Relaxed structures from a DFT study of a vacancy of B next to interstitial H in BAs (F-43m)

They can include metastable forms, forms that only their symmetry keeps from distorting, and reference structures, such as a clean host or a free molecule. Many lattices were held, and may come from another functional. Learned potentials proposed many of the starting structures, and made any amorphous part.

A supercell with the defect (108 As, 107 B and 1 H atoms, charge -2), relaxed in r2SCAN:
216
Lattice="0 14.3535 0 -14.3535 0 0 0 0 14.3535" pbc="T T T"
B -9.577 0 0
B -4.78 0.001 -0.001
B -11.968 2.385 0.035
B -7.178 2.391 0
B -9.564 4.789 0.008
B 0 4.777 0
B -11.962 7.176 0.001
B -7.176 7.177 -0.001
B -2.391 7.176 -0.001
B -4.792 9.562 -0.001
B 0.001 9.573 -0.001
B -2.41 11.943 0
B -7.178 11.963 -0.001
H -0.361 13.94 0.404
As -13.187 1.167 1.175
As -8.377 1.195 1.195
As -3.578 1.203 1.182
As -10.765 3.588 1.192
As -5.981 3.589 1.194
As -1.192 3.572 1.191
As -13.159 5.976 1.195
As -8.37 5.983 1.195
As -3.589 5.979 1.194
As -10.764 8.373 1.194
As -5.984 8.37 1.195
As -1.194 8.373 1.194
As -13.151 10.775 1.183
As -8.375 10.765 1.194
As -3.601 10.753 1.193
As -10.782 13.162 1.192
As -5.981 13.16 1.194
As -1.268 13.083 1.271
B -11.956 0.039 2.393
B -7.178 0.001 2.391
B -2.41 0.001 2.41
B -14.315 2.399 2.392
B -9.571 2.394 2.394
B -4.781 2.389 2.386
B -11.96 4.783 2.394
B -7.177 4.785 2.392
B -2.384 4.78 2.384
B -9.569 7.177 2.392
B -4.784 7.176 2.391
B 0.001 7.176 2.391
B -11.964 9.573 2.386
B -7.177 9.57 2.391
B -2.392 9.567 2.393
B -0.001 11.94 2.413
B -9.573 11.969 2.384
B -4.787 11.962 2.392
As -10.758 1.191 3.596
As -5.981 1.197 3.587
As -1.183 1.204 3.579
As -13.162 3.596 3.596
As -8.375 3.587 3.587
As -3.585 3.587 3.584
As -10.766 5.979 3.588
As -5.98 5.98 3.588
As -1.194 5.979 3.588
As -13.156 8.372 3.587
As -8.374 8.373 3.588
As -3.588 8.372 3.588
As -10.767 10.769 3.584
As -5.981 10.765 3.588
As -1.193 10.751 3.603
As -13.151 13.17 3.579
As -8.375 13.159 3.588
As -3.6 13.161 3.6
B -9.56 0.008 4.793
B -4.792 0.001 4.792
B 0.001 0.001 4.781
B -11.959 2.395 4.784
B -7.177 2.393 4.785
B -2.387 2.39 4.781
B -14.346 4.794 4.793
B -9.57 4.784 4.785
B -4.782 4.783 4.782
B -11.96 7.177 4.785
B -7.177 7.177 4.784
B -2.391 7.176 4.784
B -9.57 9.571 4.782
B -4.784 9.57 4.784
B 0.001 9.56 4.793
B -11.964 11.967 4.781
B -7.177 11.963 4.783
B -2.392 11.961 4.787
As -13.157 1.196 5.98
As -8.369 1.196 5.986
As -3.587 1.197 5.981
As -10.767 3.587 5.982
As -5.98 3.588 5.98
As -1.194 3.59 5.981
As -13.158 5.984 5.986
As -8.373 5.98 5.981
As -3.588 5.98 5.98
As -10.765 8.373 5.98
As -5.981 8.373 5.981
As -1.195 8.369 5.985
As -13.156 10.766 5.981
As -8.374 10.766 5.98
As -3.588 10.765 5.981
As -10.764 13.16 5.981
As -5.984 13.159 5.984
As -1.194 13.16 5.981
B -11.962 0 7.178
B -7.176 0.001 7.176
B -2.391 0.001 7.178
B -9.57 2.392 7.179
B -4.785 2.393 7.177
B -0.001 2.391 7.178
B -11.962 4.783 7.179
B -7.177 4.784 7.177
B -2.392 4.785 7.177
B -9.57 7.176 7.178
B -4.784 7.177 7.177
B 0.001 7.177 7.177
B -11.96 9.569 7.177
B -7.177 9.57 7.177
B -2.391 9.57 7.177
B -9.569 11.961 7.177
B -4.784 11.963 7.177
B 0.001 11.962 7.178
As -10.767 1.194 8.377
As -5.986 1.196 8.369
As -1.195 1.195 8.377
As -13.16 3.587 8.377
As -8.375 3.587 8.375
As -3.588 3.587 8.375
As -10.767 5.978 8.375
As -5.981 5.98 8.373
As -1.195 5.983 8.371
As -13.158 8.367 8.369
As -8.373 8.372 8.373
As -3.588 8.374 8.374
As -10.766 10.766 8.375
As -5.98 10.766 8.374
As -1.194 10.765 8.375
As -13.159 13.159 8.377
As -8.37 13.159 8.37
As -3.588 13.159 8.375
B -4.793 0.008 9.56
B 0 0 9.576
B -11.971 2.383 9.577
B -7.179 2.392 9.57
B -2.394 2.394 9.571
B -9.573 4.781 9.573
B -4.785 4.784 9.57
B -0.008 4.789 9.565
B -11.962 7.175 9.571
B -7.177 7.176 9.57
B -2.392 7.177 9.569
B -14.346 9.561 9.56
B -9.57 9.569 9.57
B -4.782 9.572 9.57
B -11.96 11.959 9.57
B -7.177 11.961 9.569
B -2.384 11.969 9.573
B -9.564 14.346 9.564
As -13.165 1.189 10.786
As -8.377 1.194 10.767
As -3.596 1.191 10.758
As -10.772 3.581 10.772
As -5.982 3.587 10.767
As -1.192 3.588 10.765
As -13.16 5.977 10.767
As -8.375 5.978 10.767
As -3.588 5.979 10.766
As -10.767 8.372 10.767
As -5.98 8.374 10.765
As -1.194 8.373 10.764
As -13.162 10.758 10.758
As -8.375 10.766 10.767
As -3.585 10.769 10.767
As -10.765 13.162 10.765
As -5.981 13.16 10.764
As -1.192 13.162 10.781
B -7.178 0 11.962
B -2.392 0.04 11.955
B -9.577 2.383 11.97
B -4.784 2.395 11.959
B -0.036 2.385 11.969
B -11.971 4.776 11.971
B -7.179 4.783 11.962
B -2.394 4.783 11.96
B -9.571 7.175 11.962
B -4.785 7.177 11.96
B 0 7.176 11.962
B -11.959 9.57 11.959
B -7.177 9.569 11.961
B -2.387 9.573 11.964
B -14.315 11.962 11.955
B -9.571 11.96 11.96
B -4.781 11.967 11.964
B -11.968 14.319 11.968
As -10.786 1.189 13.165
As -5.98 1.196 13.157
As -1.174 1.165 13.188
As -13.165 3.567 13.165
As -8.377 3.587 13.159
As -3.596 3.596 13.162
As -10.767 5.977 13.159
As -5.986 5.985 13.158
As -1.195 5.976 13.159
As -13.158 8.374 13.158
As -8.37 8.367 13.158
As -3.587 8.373 13.156
As -10.758 10.758 13.163
As -5.981 10.767 13.157
As -1.183 10.776 13.151
As -13.187 13.18 13.186
As -8.377 13.159 13.159
As -3.578 13.171 13.151
B -2.392 2.398 14.314
B -4.793 4.794 14.346
B -9.56 9.56 14.346
B -11.956 11.962 14.315
